Relaxed structures: YBr3

In YBr3, every Y atom was replaced by La or Bi. Each began in the structure of YBr3, and the atoms and the lattice relaxed within its symmetry.

YBr3 (R-3), relaxed in HSE06+D3 (VASP):
{"group": "R-3", "cell": {"a": 7.14, "c": 19.788}, "sites": [["Br", "18f", 0.0005, 0.358, 0.4196], ["Y", "6c", 0, 0, 0.1665]]}

YBr3 (R-3), relaxed in rVV10 (our DFT code):
{"group": "R-3", "cell": {"a": 7.091, "c": 18.849}, "sites": [["Br", "18f", 0.0011, 0.3471, 0.4148], ["Y", "6c", 0, 0, 0.1663]]}

YBr3 (R-3), relaxed in LDA (GPAW):
{"group": "R-3", "cell": {"a": 6.915, "c": 18.37}, "sites": [["Br", "18f", 0.0012, 0.6512, 0.4141], ["Y", "6c", 0, 0, 0.1662]]}

LaBr3 (R-3), relaxed in HSE06+D3 (VASP):
{"group": "R-3", "cell": {"a": 7.668, "c": 19.708}, "sites": [["Br", "18f", 0, 0.6378, 0.5826], ["La", "6c", 0, 0, 0.1668]]}

LaBr3 (R-3), relaxed in rVV10 (our DFT code):
{"group": "R-3", "cell": {"a": 7.611, "c": 18.738}, "sites": [["Br", "18f", 0.0015, 0.3494, 0.4127], ["La", "6c", 0, 0, 0.1662]]}

LaBr3 (R-3), relaxed in r2SCAN+D3(BJ) (our DFT code):
{"group": "R-3", "cell": {"a": 7.63, "c": 19.124}, "sites": [["Br", "18f", 0.0005, 0.3567, 0.415], ["La", "6c", 0, 0, 0.1667]]}

LaBr3 (R-3), relaxed in LDA (CP2K):
{"group": "R-3", "cell": {"a": 7.517, "c": 18.432}, "sites": [["Br", "18f", 0.0015, 0.3621, 0.4115], ["La", "6c", 0, 0, 0.1662]]}

BiBr3 (R-3), relaxed in HSE06+D3 (VASP) (doubtful: two programs disagree under rVV10):
{"group": "R-3", "cell": {"a": 7.226, "c": 19.841}, "sites": [["Bi", "6c", 0, 0, 0.1668], ["Br", "18f", 0.0023, 0.3503, 0.4171]]}

BiBr3 (R-3), relaxed in LDA (GPAW):
{"group": "R-3", "cell": {"a": 7.025, "c": 18.375}, "sites": [["Bi", "6c", 0, 0, 0.166], ["Br", "18f", 0.0035, 0.3296, 0.7439]]}

LaBr3 (R-3), held on the lattice of YBr3, relaxed in HSE06+D3 (VASP):
{"group": "R-3", "cell": {"a": 7.14, "c": 19.784}, "sites": [["Br", "18f", 0.0013, 0.6648, 0.5854], ["La", "6c", 0, 0, 0.1674]]}

LaBr3 (R-3), held on the lattice of YBr3, relaxed in rVV10 (our DFT code):
{"group": "R-3", "cell": {"a": 7.091, "c": 18.848}, "sites": [["Br", "18f", 0.0055, 0.6811, 0.5896], ["La", "6c", 0, 0, 0.1695]]}

LaBr3 (R-3), held on the lattice of YBr3, relaxed in r2SCAN+D3(BJ) (our DFT code):
{"group": "R-3", "cell": {"a": 7.087, "c": 19.134}, "sites": [["Br", "18f", 0.0025, 0.6595, 0.2543], ["La", "6c", 0, 0, 0.1704]]}

LaBr3 (R-3), held on the lattice of YBr3, relaxed in LDA (CP2K):
{"group": "R-3", "cell": {"a": 6.905, "c": 18.386}, "sites": [["Br", "18f", 0.0026, 0.6271, 0.7468], ["La", "6c", 0, 0, 0.1887]]}
